Relaxed structures from a DFT study of one Pt atom on free-standing monolayer 1H-MoS2 with one S vacancy in the upper face, at 6% biaxial tension

They can include metastable forms and reference structures, such as a clean host or a free molecule. Learned potentials proposed many of the starting structures, and made any amorphous part.

A slab (Mo27PtS53), relaxed in r2SCAN+rVV10:
81
Lattice="15.1323 8.7367 0 -15.1323 8.7367 0 0 0 17" pbc="T T F"
S -5.069 2.957 6.035
S -1.715 3.044 5.989
S 1.743 3.026 6
S -10.059 5.818 6.044
S -6.718 5.841 6.039
S 6.741 5.833 6.043
S -3.371 5.874 6.035
S 0.014 5.857 6.043
S 3.396 5.868 6.035
S -11.639 8.727 6
S -8.353 8.739 6.035
S -5.034 8.742 6.042
S -1.673 8.737 6.041
S 1.698 8.736 6.041
S 5.054 8.738 6.041
S 8.363 8.734 6.023
S 11.671 8.731 6.016
S -6.713 11.648 6.04
S -3.376 11.611 6.034
S 0.017 11.608 6.045
S 3.402 11.614 6.033
S -10.043 11.673 6.048
S 6.731 11.653 6.039
S -1.728 14.448 5.984
S -5.058 14.54 6.031
S 1.767 14.464 5.997
S -15.107 8.733 6.692
Mo -1.875 1.143 7.427
Mo -13.196 9.852 7.445
Mo 0.012 15.248 7.439
Mo -6.732 3.906 7.539
Mo 0.013 3.922 7.532
Mo 3.404 3.948 7.541
Mo -3.381 3.953 7.538
Mo -11.735 6.784 7.536
Mo -8.38 6.804 7.543
Mo -5.042 6.814 7.548
Mo -1.68 6.815 7.543
Mo 1.707 6.814 7.543
Mo 5.065 6.811 7.548
Mo 8.407 6.803 7.541
Mo -10.012 9.706 7.54
Mo -6.701 9.713 7.548
Mo -3.357 9.696 7.548
Mo 0.014 9.688 7.543
Mo 3.382 9.698 7.548
Mo 6.721 9.709 7.544
Mo 10.008 9.727 7.519
Mo -8.376 12.633 7.544
Mo -5.043 12.604 7.539
Mo -1.702 12.562 7.538
Mo 1.734 12.566 7.538
Mo 5.061 12.607 7.541
Mo -3.366 15.481 7.51
S -5.062 2.932 9.028
S -1.707 2.948 9.023
S 1.732 2.949 9.027
S -10.07 5.823 9.034
S 0.013 5.841 9.034
S 8.389 8.746 9.047
S -11.714 8.761 9.029
S 11.734 8.768 8.967
S -3.369 11.623 9.049
S 0.016 11.625 9.031
S -10.055 11.666 9.034
S 6.733 11.654 9.047
S -1.679 14.508 9.021
S 1.697 14.513 9.026
S -5.03 14.557 9.026
S -6.719 5.836 9.051
S 6.746 5.834 9.05
S -3.367 5.86 9.053
S 3.392 5.858 9.053
S -8.364 8.74 9.053
S -5.033 8.742 9.055
S -1.671 8.736 9.052
S 1.697 8.735 9.052
S 5.057 8.74 9.053
S 3.395 11.624 9.052
S -6.71 11.653 9.052
Pt 11.827 8.793 11.016

A slab (Mo27PtS53), relaxed in r2SCAN+rVV10:
81
Lattice="15.1323 8.7367 0 -15.1323 8.7367 0 0 0 17" pbc="T T F"
S 1.722 3.122 6.883
S 3.395 5.923 6.941
S -3.433 11.57 6.941
S -1.844 14.419 6.884
S -5.061 2.921 6.999
S 5.088 2.938 6.979
S -1.72 2.99 6.961
S -10.043 5.797 7.022
S -6.722 5.814 6.99
S -3.38 5.845 6.97
S 6.732 5.842 6.958
S 10.052 5.812 6.975
S -0.009 5.86 6.975
S -8.366 8.726 6.995
S -5.058 8.709 6.967
S -1.694 8.72 6.958
S 1.689 8.746 6.964
S 8.379 8.739 6.97
S 11.682 8.729 6.962
S 5.06 8.761 6.967
S -6.73 11.636 6.964
S -0.002 11.596 6.979
S 3.392 11.617 6.995
S 6.736 11.649 6.99
S -11.629 8.709 7.054
S 1.774 14.451 7.055
S -15.11 8.723 7.886
Mo 2.016 1.341 8.42
Mo 3.402 4.02 8.445
Mo -1.782 12.515 8.445
Mo -0.155 15.055 8.421
Mo -1.927 1.111 8.456
Mo -6.725 3.881 8.494
Mo -3.378 3.939 8.49
Mo 0.004 3.94 8.478
Mo 6.75 3.911 8.465
Mo -8.368 6.777 8.511
Mo -5.046 6.791 8.485
Mo -1.698 6.811 8.47
Mo 1.698 6.832 8.463
Mo 5.066 6.834 8.465
Mo 8.383 6.8 8.47
Mo -9.99 9.731 8.509
Mo -6.704 9.699 8.483
Mo -3.387 9.667 8.465
Mo -0.013 9.671 8.465
Mo 3.379 9.691 8.483
Mo 6.727 9.709 8.485
Mo 10.031 9.691 8.49
Mo 1.709 12.521 8.509
Mo -5.069 12.585 8.463
Mo 5.078 12.593 8.511
Mo -3.411 15.498 8.478
Mo -11.628 6.712 8.602
Pt -13.826 7.981 9.709
S -5.05 2.914 9.983
S -1.708 2.967 9.999
S 5.076 2.984 9.957
S 1.76 3.099 9.992
S -6.698 5.813 10.005
S 6.728 5.84 9.975
S -3.369 5.855 9.992
S 0.001 5.866 9.963
S 3.394 5.906 9.972
S -8.341 8.742 10.003
S -5.042 8.721 9.986
S -1.695 8.724 9.975
S 1.679 8.735 9.977
S 5.058 8.741 9.986
S 8.377 8.725 9.992
S 11.708 8.73 9.999
S -3.419 11.579 9.972
S -0.047 11.584 9.957
S 3.39 11.587 10.003
S 6.748 11.629 10.005
S -6.726 11.65 9.977
S -1.805 14.398 9.992
S -5.081 14.538 9.963
S -9.986 5.764 10.051
S -11.612 8.82 10.117
S 1.687 14.381 10.117

A slab (Mo27PtS53), relaxed in r2SCAN+rVV10:
81
Lattice="15.1323 8.7367 0 -15.1323 8.7367 0 0 0 17" pbc="T T F"
S 9.986 5.765 6.949
S 11.611 8.822 6.883
S -1.687 14.382 6.883
S 5.051 2.916 7.017
S -5.075 2.986 7.043
S 1.709 2.968 7.002
S -1.759 3.101 7.008
S -10.051 5.804 7.038
S -6.727 5.842 7.026
S 6.698 5.815 6.996
S -3.393 5.908 7.028
S 0.001 5.867 7.038
S 3.369 5.856 7.008
S -11.707 8.733 7.002
S -8.376 8.727 7.008
S -5.057 8.742 7.014
S -1.677 8.737 7.024
S 1.696 8.727 7.026
S 5.042 8.723 7.014
S 8.342 8.744 6.997
S -6.747 11.63 6.996
S -3.389 11.589 6.997
S 0.049 11.586 7.043
S 3.42 11.582 7.028
S 6.727 11.653 7.024
S 1.807 14.401 7.008
Pt 13.824 7.982 7.292
Mo 11.628 6.714 8.397
Mo 1.929 1.113 8.546
Mo -6.749 3.913 8.535
Mo -0.002 3.942 8.523
Mo 3.379 3.941 8.51
Mo 6.726 3.883 8.506
Mo -8.382 6.802 8.531
Mo -5.065 6.836 8.535
Mo -1.697 6.833 8.538
Mo 1.699 6.813 8.531
Mo 5.047 6.793 8.515
Mo 8.368 6.779 8.49
Mo -10.029 9.693 8.511
Mo -6.726 9.711 8.515
Mo -3.378 9.693 8.517
Mo 0.015 9.673 8.535
Mo 3.388 9.67 8.535
Mo 6.705 9.702 8.517
Mo 9.991 9.734 8.491
Mo -1.708 12.523 8.491
Mo -5.077 12.595 8.49
Mo 5.069 12.588 8.538
Mo 3.412 15.501 8.523
Mo -2.017 1.344 8.579
Mo -3.401 4.022 8.556
Mo 1.783 12.518 8.556
Mo 0.156 15.058 8.579
S 15.111 8.727 9.112
S 11.629 8.711 9.945
S -1.773 14.454 9.945
S -5.088 2.941 10.021
S 5.062 2.922 10.002
S 1.721 2.992 10.039
S -10.051 5.815 10.026
S -6.731 5.844 10.043
S 3.381 5.847 10.031
S 6.722 5.816 10.01
S 10.044 5.799 9.978
S 0.01 5.861 10.026
S -11.68 8.731 10.04
S -8.378 8.741 10.031
S -1.688 8.748 10.037
S 1.696 8.722 10.043
S 5.059 8.711 10.033
S 8.366 8.728 10.006
S -5.059 8.763 10.033
S -3.391 11.619 10.006
S 0.003 11.598 10.021
S 6.731 11.638 10.037
S -6.735 11.651 10.011
S -1.721 3.124 10.117
S -3.394 5.924 10.059
S 3.433 11.572 10.059
S 1.845 14.422 10.117

A slab (Mo27PtS53), relaxed in r2SCAN+rVV10:
81
Lattice="15.1323 8.7367 0 -15.1323 8.7367 0 0 0 17" pbc="T T F"
S -9.985 5.764 6.949
S -11.612 8.82 6.883
S 1.687 14.381 6.883
S -5.05 2.914 7.017
S -1.708 2.966 7.001
S 5.075 2.984 7.043
S 1.759 3.099 7.008
S -6.697 5.813 6.995
S 6.728 5.84 7.025
S -3.368 5.854 7.008
S 0 5.866 7.037
S 3.394 5.906 7.027
S -8.341 8.742 6.996
S -5.042 8.721 7.013
S -1.695 8.725 7.025
S 1.678 8.735 7.023
S 5.058 8.741 7.013
S 8.377 8.725 7.008
S 11.708 8.73 7.001
S -3.419 11.579 7.027
S -0.047 11.584 7.043
S 3.39 11.588 6.996
S 6.749 11.628 6.995
S -6.726 11.651 7.023
S -1.806 14.398 7.008
S -5.081 14.538 7.037
Pt -13.826 7.981 7.293
Mo -11.628 6.712 8.398
Mo -1.928 1.112 8.545
Mo -6.725 3.881 8.506
Mo -3.378 3.939 8.51
Mo 0.003 3.94 8.523
Mo 6.749 3.911 8.534
Mo -8.367 6.777 8.489
Mo -5.046 6.791 8.514
Mo -1.698 6.811 8.53
Mo 1.698 6.832 8.537
Mo 5.066 6.834 8.534
Mo 8.383 6.8 8.53
Mo -9.99 9.731 8.49
Mo -6.704 9.699 8.516
Mo -3.387 9.667 8.534
Mo -0.013 9.671 8.534
Mo 3.379 9.691 8.516
Mo 6.727 9.709 8.514
Mo 10.031 9.691 8.51
Mo 1.709 12.521 8.49
Mo -5.069 12.585 8.537
Mo 5.079 12.592 8.489
Mo -3.412 15.499 8.523
Mo 2.017 1.342 8.58
Mo 3.402 4.02 8.555
Mo -1.782 12.515 8.555
Mo -0.155 15.054 8.58
S -15.111 8.723 9.113
S -11.629 8.709 9.945
S 1.775 14.451 9.945
S -5.061 2.92 10.002
S 5.088 2.938 10.02
S -1.72 2.99 10.039
S -10.042 5.797 9.977
S -6.721 5.814 10.01
S -3.38 5.846 10.03
S 6.732 5.842 10.042
S 10.052 5.812 10.025
S -0.009 5.86 10.025
S -8.366 8.726 10.005
S -5.058 8.709 10.032
S -1.695 8.72 10.042
S 1.689 8.746 10.036
S 8.379 8.739 10.03
S 11.682 8.729 10.039
S 5.06 8.761 10.032
S -6.731 11.636 10.036
S -0.002 11.596 10.02
S 3.392 11.617 10.005
S 6.736 11.649 10.01
S 1.722 3.123 10.117
S 3.395 5.923 10.059
S -3.433 11.57 10.059
S -1.844 14.419 10.117

A slab (Mo27PtS53), relaxed in r2SCAN+rVV10:
81
Lattice="15.1323 8.7367 0 -15.1323 8.7367 0 0 0 17" pbc="T T F"
S -6.656 5.74 6.941
S -3.365 5.825 6.949
S 3.352 6.064 6.913
S -8.212 8.578 6.887
S 11.56 8.615 6.868
S 8.314 8.669 6.939
S 6.743 11.608 6.94
S 10.081 11.6 6.947
S -1.796 14.457 6.93
S 5.121 14.476 6.948
S -1.703 3 6.953
S 1.746 3.249 6.974
S 6.66 5.767 6.967
S -0.031 5.955 6.953
S -11.564 8.659 6.963
S -5.013 8.7 6.95
S -1.706 8.775 6.952
S 1.647 8.832 6.954
S 5.027 8.777 6.956
S -10.245 11.546 7.018
S -6.802 11.61 6.962
S -3.442 11.612 6.951
S 3.364 11.648 6.953
S -0.042 11.666 6.97
S -5.136 14.49 6.96
S 1.708 14.515 6.953
S 15.088 8.721 7.573
Mo 9.979 9.631 8.431
Mo 13.072 9.71 8.352
Mo 8.426 12.559 8.446
Mo -0.1 15.267 8.426
Mo -3.384 3.893 8.453
Mo -0.027 4.093 8.496
Mo 3.319 4.28 8.477
Mo -8.297 6.695 8.45
Mo 8.327 6.741 8.459
Mo -5.019 6.758 8.457
Mo -1.711 6.853 8.459
Mo 1.656 6.934 8.468
Mo 5.026 6.862 8.473
Mo -9.774 9.433 8.456
Mo -6.685 9.643 8.456
Mo -3.384 9.698 8.46
Mo 3.347 9.746 8.463
Mo 6.706 9.694 8.455
Mo -0.037 9.752 8.462
Mo -12.138 10.463 8.5
Mo -8.481 12.564 8.464
Mo -5.123 12.563 8.462
Mo -1.785 12.568 8.467
Mo 1.688 12.601 8.466
Mo 5.083 12.565 8.45
Mo 3.456 15.417 8.45
Mo -3.465 15.459 8.454
Pt 0.467 1.506 9.229
S 11.629 8.672 9.946
S -10.262 11.51 9.909
S 10.081 11.587 9.936
S -1.715 2.878 9.958
S -6.66 5.733 9.962
S -3.364 5.818 9.964
S 6.668 5.769 9.965
S -0.045 5.979 9.982
S 3.342 6.076 10.036
S -11.524 8.615 9.973
S -8.211 8.572 10.017
S -5.017 8.698 9.965
S 8.336 8.683 9.96
S -1.709 8.775 9.969
S 1.646 8.838 9.975
S 5.036 8.788 9.971
S -6.8 11.603 9.961
S -3.443 11.61 9.974
S 6.748 11.613 9.961
S -0.041 11.67 9.955
S 3.373 11.654 9.964
S -5.13 14.501 9.956
S -1.774 14.484 9.974
S 1.685 14.543 9.953
S 5.121 14.474 9.95
S 1.707 3.274 10.132

A slab (Mo27PtS53), relaxed in r2SCAN+rVV10:
81
Lattice="15.1323 8.7367 0 -15.1323 8.7367 0 0 0 17" pbc="T T F"
S -6.66 5.738 6.908
S -3.35 5.798 6.933
S 6.681 5.774 6.921
S -0.031 5.969 6.924
S 3.363 6.088 6.863
S -8.252 8.584 6.855
S -5.038 8.683 6.9
S 8.367 8.687 6.918
S -1.717 8.781 6.894
S 5.062 8.795 6.89
S 1.653 8.852 6.889
S -6.817 11.61 6.919
S -3.479 11.596 6.894
S 3.398 11.649 6.892
S 6.773 11.622 6.896
S -0.05 11.676 6.921
S -1.809 14.447 6.919
S -5.117 14.511 6.943
S 5.109 14.495 6.924
S 1.739 3.259 7.011
S -11.647 8.694 6.995
S 11.694 8.675 6.979
S -10.235 11.543 7.001
S 10.124 11.594 6.955
S 1.715 14.518 6.952
S -1.646 2.877 7.095
Mo 3.353 4.313 8.444
Mo -8.305 6.702 8.419
Mo 8.336 6.748 8.429
Mo -5.024 6.753 8.418
Mo -1.711 6.883 8.42
Mo 5.052 6.892 8.409
Mo 1.664 6.976 8.416
Mo -9.802 9.443 8.44
Mo -6.704 9.64 8.411
Mo -3.408 9.69 8.402
Mo 6.728 9.709 8.407
Mo -0.039 9.76 8.402
Mo 3.371 9.752 8.395
Mo -1.832 12.533 8.418
Mo -8.483 12.572 8.429
Mo -5.138 12.554 8.423
Mo 1.72 12.574 8.412
Mo 5.102 12.565 8.406
Mo 8.438 12.563 8.425
Mo 2.96 1.757 8.544
Mo -3.367 3.887 8.467
Mo -0.015 4.179 8.545
Mo 10.003 9.636 8.452
Mo -0.13 15.084 8.511
Mo 3.447 15.403 8.451
Mo -3.46 15.451 8.468
Mo 13.134 9.612 8.631
Pt 0.533 1.704 9.444
S -0.245 17.122 9.562
S -6.663 5.744 9.93
S -3.363 5.845 9.938
S 6.667 5.783 9.922
S -5.032 8.693 9.916
S 8.322 8.684 9.936
S -1.719 8.803 9.914
S 5.053 8.806 9.912
S 1.659 8.871 9.913
S -10.261 11.518 9.894
S -6.812 11.597 9.921
S -3.481 11.574 9.93
S 3.403 11.632 9.912
S 6.757 11.616 9.924
S 10.076 11.606 9.943
S -0.046 11.654 9.898
S -5.149 14.483 9.936
S 5.135 14.463 9.923
S -1.721 3.002 10.045
S -0.039 6.094 9.97
S 3.376 6.137 9.974
S -11.527 8.604 9.978
S -8.223 8.58 9.985
S -1.872 14.351 10.004
S 1.761 14.426 9.954
S 1.758 3.52 10.145
S 11.529 8.632 10.052

A slab (Mo27PtS53), relaxed in r2SCAN+rVV10:
81
Lattice="15.1323 8.7367 0 -15.1323 8.7367 0 0 0 17" pbc="T T F"
S 1.707 3.273 6.87
S -1.714 2.877 7.041
S -6.66 5.733 7.037
S -3.364 5.817 7.035
S 6.667 5.769 7.034
S -0.045 5.978 7.018
S 3.342 6.075 6.964
S -11.525 8.616 7.028
S -8.211 8.572 6.983
S -5.017 8.698 7.035
S 8.336 8.683 7.039
S -1.709 8.775 7.03
S 1.645 8.838 7.024
S 5.035 8.788 7.028
S -6.801 11.603 7.038
S -3.444 11.61 7.025
S 6.748 11.613 7.038
S -0.042 11.671 7.044
S 3.373 11.654 7.035
S -5.13 14.501 7.043
S -1.774 14.484 7.025
S 1.685 14.543 7.046
S 5.12 14.474 7.05
S 11.629 8.672 7.053
S -10.262 11.51 7.092
S 10.081 11.587 7.063
Pt 0.469 1.503 7.772
Mo -3.384 3.893 8.546
Mo -0.027 4.093 8.504
Mo 3.319 4.28 8.524
Mo -8.297 6.695 8.55
Mo 8.327 6.741 8.54
Mo -5.019 6.758 8.542
Mo -1.711 6.853 8.541
Mo 1.656 6.934 8.532
Mo 5.025 6.862 8.527
Mo -9.774 9.433 8.545
Mo -6.685 9.643 8.544
Mo -3.384 9.698 8.539
Mo 3.347 9.746 8.536
Mo 6.705 9.695 8.544
Mo -0.037 9.752 8.537
Mo -12.137 10.463 8.502
Mo -8.481 12.564 8.536
Mo -5.123 12.563 8.538
Mo -1.785 12.569 8.533
Mo 1.688 12.602 8.534
Mo 5.083 12.565 8.549
Mo 3.455 15.418 8.55
Mo -3.465 15.459 8.545
Mo 9.979 9.631 8.568
Mo 13.073 9.71 8.647
Mo 8.426 12.559 8.553
Mo -0.101 15.267 8.573
S 15.087 8.721 9.429
S -1.703 2.999 10.046
S 1.745 3.249 10.027
S 6.66 5.767 10.032
S -0.031 5.955 10.047
S -11.563 8.659 10.038
S -5.013 8.7 10.049
S -1.706 8.775 10.047
S 1.646 8.832 10.045
S 5.027 8.778 10.043
S -10.245 11.547 9.982
S -6.801 11.61 10.038
S -3.442 11.612 10.048
S 3.363 11.649 10.047
S -0.042 11.666 10.029
S -5.136 14.491 10.039
S 1.707 14.515 10.046
S -6.656 5.739 10.059
S -3.365 5.825 10.05
S 3.352 6.064 10.087
S -8.212 8.578 10.113
S 11.56 8.615 10.13
S 8.314 8.669 10.061
S 6.743 11.608 10.059
S 10.081 11.6 10.052
S -1.796 14.457 10.069
S 5.12 14.476 10.052

A slab (Mo27PtS53), relaxed in r2SCAN+rVV10:
81
Lattice="15.1323 8.7367 0 -15.1323 8.7367 0 0 0 17" pbc="T T F"
S -1.835 3.002 6.883
S 1.833 3.005 6.883
S -0.001 5.939 6.95
S -6.729 5.818 7.024
S 6.727 5.818 7.024
S -3.402 5.874 6.997
S 3.4 5.874 6.997
S -11.568 8.706 7.008
S -8.32 8.718 7.028
S -5.034 8.742 7.014
S 5.032 8.742 7.014
S 8.319 8.718 7.028
S 11.567 8.706 7.008
S -1.688 8.762 6.996
S 1.686 8.762 6.996
S -10.01 11.636 7.044
S -6.71 11.639 7.026
S -3.388 11.624 7.009
S -0.001 11.637 7.018
S 3.386 11.624 7.008
S 6.708 11.639 7.026
S 10.008 11.636 7.044
S -5.083 14.536 7.038
S -1.718 14.505 7.001
S 1.715 14.505 7.001
S 5.08 14.536 7.038
Pt 0 1.507 7.292
Mo -0.001 4.042 8.398
Mo -3.435 3.951 8.492
Mo 3.433 3.951 8.492
Mo -11.719 6.765 8.522
Mo -8.367 6.786 8.538
Mo -5.05 6.813 8.517
Mo -1.687 6.833 8.49
Mo 1.685 6.833 8.49
Mo 5.048 6.813 8.517
Mo 8.365 6.786 8.538
Mo 11.716 6.765 8.522
Mo -6.681 9.702 8.535
Mo -3.361 9.703 8.515
Mo -0.001 9.703 8.507
Mo 3.359 9.703 8.515
Mo 6.679 9.702 8.535
Mo -8.37 12.622 8.535
Mo -5.052 12.592 8.531
Mo -1.725 12.573 8.511
Mo 1.722 12.573 8.511
Mo 5.049 12.592 8.531
Mo 8.368 12.622 8.535
Mo -0.001 15.243 8.546
Mo -9.95 9.668 8.556
Mo 9.948 9.668 8.556
Mo -12.962 9.807 8.58
Mo 12.961 9.807 8.581
S 0 0.021 9.112
S -1.731 3.042 9.946
S 1.728 3.043 9.946
S -6.714 5.822 10.037
S 6.712 5.822 10.037
S -3.376 5.861 10.006
S -0.001 5.872 9.979
S 3.374 5.861 10.006
S -5.015 8.734 10.033
S -1.676 8.74 10.011
S 1.674 8.74 10.011
S 5.013 8.734 10.033
S -6.706 11.641 10.043
S -3.374 11.618 10.031
S -0.001 11.625 10.002
S 3.372 11.618 10.031
S 6.704 11.641 10.043
S -10.043 11.669 10.021
S 10.041 11.669 10.021
S -5.073 14.531 10.026
S -1.732 14.484 10.039
S 1.73 14.484 10.039
S 5.07 14.531 10.026
S -11.567 8.661 10.117
S -8.306 8.711 10.059
S 8.304 8.711 10.059
S 11.565 8.661 10.117

A slab (Mo27PtS53), relaxed in r2SCAN+rVV10:
81
Lattice="15.1323 8.7367 0 -15.1323 8.7367 0 0 0 17" pbc="T T F"
S -1.711 3.172 6.948
S -2.17 14.189 6.855
S 1.767 3.181 6.995
S 9.835 5.722 7.031
S -11.614 8.734 7.045
S 11.671 8.725 6.955
S -3.627 11.48 7.026
S 3.59 11.566 7.015
S 1.917 14.416 7.022
S -5.014 2.943 7.057
S 5.016 2.949 7.102
S -9.958 5.793 7.077
S -6.682 5.813 7.076
S 6.649 5.823 7.086
S -3.36 5.923 7.063
S 0.014 5.954 7.064
S 3.367 5.963 7.07
S -8.374 8.709 7.088
S -5.1 8.693 7.088
S 5.087 8.747 7.084
S 8.387 8.725 7.062
S -1.676 8.807 7.078
S 1.682 8.836 7.079
S -6.854 11.6 7.087
S 6.826 11.633 7.07
S 0.027 11.863 7.106
S 0.18 0.388 7.437
Pt -1.21 16.159 7.556
Mo -1.758 1.292 8.368
Mo 2.003 1.306 8.489
Mo -3.344 3.992 8.548
Mo 0.021 4.007 8.532
Mo 11.505 6.659 8.455
Mo -11.616 6.785 8.549
Mo 10.082 9.708 8.533
Mo -0.043 14.03 8.456
Mo -6.662 3.883 8.575
Mo 6.66 3.889 8.598
Mo 3.362 4.055 8.582
Mo -8.332 6.77 8.594
Mo -5.046 6.791 8.593
Mo 5.035 6.842 8.598
Mo 8.315 6.775 8.58
Mo -1.677 6.879 8.571
Mo 1.69 6.908 8.577
Mo -10.03 9.696 8.588
Mo -6.761 9.677 8.605
Mo -3.443 9.651 8.591
Mo 3.431 9.722 8.589
Mo 6.771 9.71 8.582
Mo 0.003 9.796 8.571
Mo -2.06 12.412 8.556
Mo -5.21 12.543 8.584
Mo 2.052 12.503 8.56
Mo 5.175 12.577 8.581
S 11.817 8.722 9.905
S -4.979 2.908 10.045
S -1.667 3.007 10.021
S -11.717 8.727 10.048
S 0.018 11.828 9.999
S -1.953 14.337 9.989
S 1.778 14.475 10.005
S 4.995 2.94 10.079
S 1.715 3.078 10.08
S -10 5.8 10.076
S -6.679 5.795 10.104
S 6.668 5.832 10.106
S 9.946 5.777 10.076
S -3.34 5.883 10.082
S 0.006 5.911 10.056
S 3.349 5.95 10.106
S -8.391 8.705 10.108
S -5.086 8.691 10.11
S 8.435 8.738 10.067
S -1.661 8.799 10.079
S 1.668 8.834 10.081
S 5.093 8.757 10.1
S -3.592 11.516 10.137
S -6.841 11.614 10.111
S 3.572 11.59 10.145
S 6.833 11.634 10.092

A slab (Mo27PtS53), relaxed in r2SCAN+rVV10:
81
Lattice="15.1323 8.7367 0 -15.1323 8.7367 0 0 0 17" pbc="T T F"
S -5.053 2.917 6.915
S -1.703 2.914 6.896
S 1.701 2.915 6.896
S 5.051 2.917 6.915
S -10.096 5.828 6.913
S -6.73 5.827 6.911
S -3.368 5.827 6.91
S -0.001 5.815 6.914
S 3.365 5.827 6.91
S 6.728 5.827 6.911
S 10.094 5.828 6.914
S -8.403 8.738 6.91
S -5.045 8.736 6.911
S -1.683 8.732 6.911
S 1.681 8.732 6.911
S 5.043 8.736 6.911
S 8.401 8.738 6.91
S -11.758 8.753 6.896
S 11.756 8.753 6.896
S -3.365 11.644 6.91
S -0.001 11.639 6.915
S 3.362 11.644 6.91
S -6.723 11.65 6.911
S 6.721 11.65 6.911
S -1.675 14.541 6.896
S 1.672 14.541 6.896
S -0.001 0 6.989
Mo -1.735 1.001 8.408
Mo 1.733 1.001 8.408
Mo -6.734 3.887 8.414
Mo -3.371 3.891 8.415
Mo -0.001 3.865 8.409
Mo 3.369 3.891 8.415
Mo 6.732 3.887 8.414
Mo -11.786 6.804 8.409
Mo -8.409 6.798 8.412
Mo -5.047 6.796 8.413
Mo -1.685 6.792 8.412
Mo 1.682 6.792 8.412
Mo 5.045 6.796 8.413
Mo 8.407 6.798 8.412
Mo 11.784 6.804 8.409
Mo -10.078 9.709 8.415
Mo -6.724 9.708 8.413
Mo -3.364 9.705 8.413
Mo -0.001 9.699 8.414
Mo 3.362 9.705 8.413
Mo 6.722 9.708 8.413
Mo 10.076 9.709 8.415
Mo -5.042 12.619 8.412
Mo -1.686 12.609 8.415
Mo 1.684 12.609 8.415
Mo 5.04 12.619 8.412
Mo -0.001 15.471 8.407
S -5.055 2.918 9.913
S -1.682 2.904 9.911
S 1.679 2.904 9.911
S 5.053 2.918 9.913
S -10.099 5.83 9.907
S -6.731 5.828 9.914
S -3.366 5.829 9.915
S -0.001 5.813 9.907
S 3.364 5.829 9.916
S 6.729 5.828 9.915
S 10.096 5.83 9.907
S -11.778 8.739 9.911
S -8.403 8.736 9.915
S -5.045 8.736 9.914
S -1.683 8.731 9.915
S 1.681 8.731 9.915
S 5.043 8.736 9.914
S 8.4 8.736 9.916
S 11.775 8.74 9.911
S -3.367 11.644 9.915
S -0.001 11.637 9.913
S 3.364 11.644 9.916
S -6.721 11.651 9.914
S 6.719 11.651 9.914
S -1.676 14.566 9.911
S 1.674 14.566 9.911
Pt -15.132 8.735 10.104

A slab (Mo27PtS53), relaxed in r2SCAN+rVV10:
81
Lattice="15.1323 8.7367 0 -15.1323 8.7367 0 0 0 17" pbc="T T F"
S -3.583 11.564 6.94
S 3.566 11.563 6.939
S -1.916 14.424 6.949
S 1.899 14.423 6.948
S -5.019 2.949 6.993
S 5.001 2.948 6.993
S -1.716 3.017 6.957
S 1.697 3.016 6.957
S -9.972 5.811 6.98
S -6.678 5.834 6.989
S 6.66 5.833 6.989
S 9.954 5.811 6.98
S -3.346 5.891 6.999
S -0.009 5.883 7.013
S 3.328 5.89 7
S -8.399 8.746 6.986
S -5.077 8.729 7.004
S 5.059 8.727 7.004
S 8.381 8.745 6.985
S -11.707 8.751 6.954
S -1.672 8.809 7.015
S 1.654 8.808 7.014
S 11.688 8.751 6.953
S -6.83 11.642 6.989
S 6.813 11.642 6.988
S -0.01 11.86 7.04
S -0.009 0.082 7.252
Mo -1.821 1.102 8.419
Mo 1.801 1.101 8.42
Mo -6.677 3.9 8.496
Mo -0.009 3.929 8.504
Mo 6.659 3.899 8.497
Mo -3.351 3.955 8.495
Mo 3.333 3.954 8.496
Mo -11.629 6.814 8.452
Mo -8.345 6.8 8.491
Mo -5.036 6.808 8.507
Mo 5.018 6.807 8.507
Mo 8.327 6.8 8.491
Mo 11.61 6.815 8.453
Mo -1.683 6.861 8.511
Mo 1.665 6.86 8.511
Mo -10.077 9.729 8.486
Mo -6.766 9.712 8.5
Mo -3.425 9.711 8.511
Mo 3.407 9.709 8.51
Mo 6.748 9.712 8.499
Mo 10.059 9.729 8.486
Mo -0.009 9.81 8.503
Mo -2.067 12.527 8.488
Mo 2.05 12.526 8.487
Mo -5.179 12.592 8.494
Mo 5.161 12.592 8.494
Mo -0.008 14.061 8.46
Pt -0.012 16.58 9.25
S -0.008 11.912 9.925
S -5.014 2.937 9.991
S -1.685 2.945 9.99
S 1.666 2.944 9.99
S 4.996 2.936 9.992
S -10.001 5.831 9.98
S -6.691 5.831 10.008
S 6.673 5.831 10.009
S 9.983 5.832 9.981
S -3.348 5.876 10.015
S -0.009 5.871 10.005
S 3.33 5.876 10.015
S -8.414 8.741 9.996
S -5.085 8.731 10.01
S 5.067 8.73 10.009
S 8.395 8.74 9.996
S -11.753 8.768 9.966
S -1.67 8.816 10.005
S 1.652 8.815 10.005
S 11.734 8.769 9.965
S -6.829 11.647 10.007
S 6.812 11.646 10.006
S -1.869 14.527 10.005
S 1.853 14.522 10.003
S -3.583 11.591 10.061
S 3.566 11.589 10.06
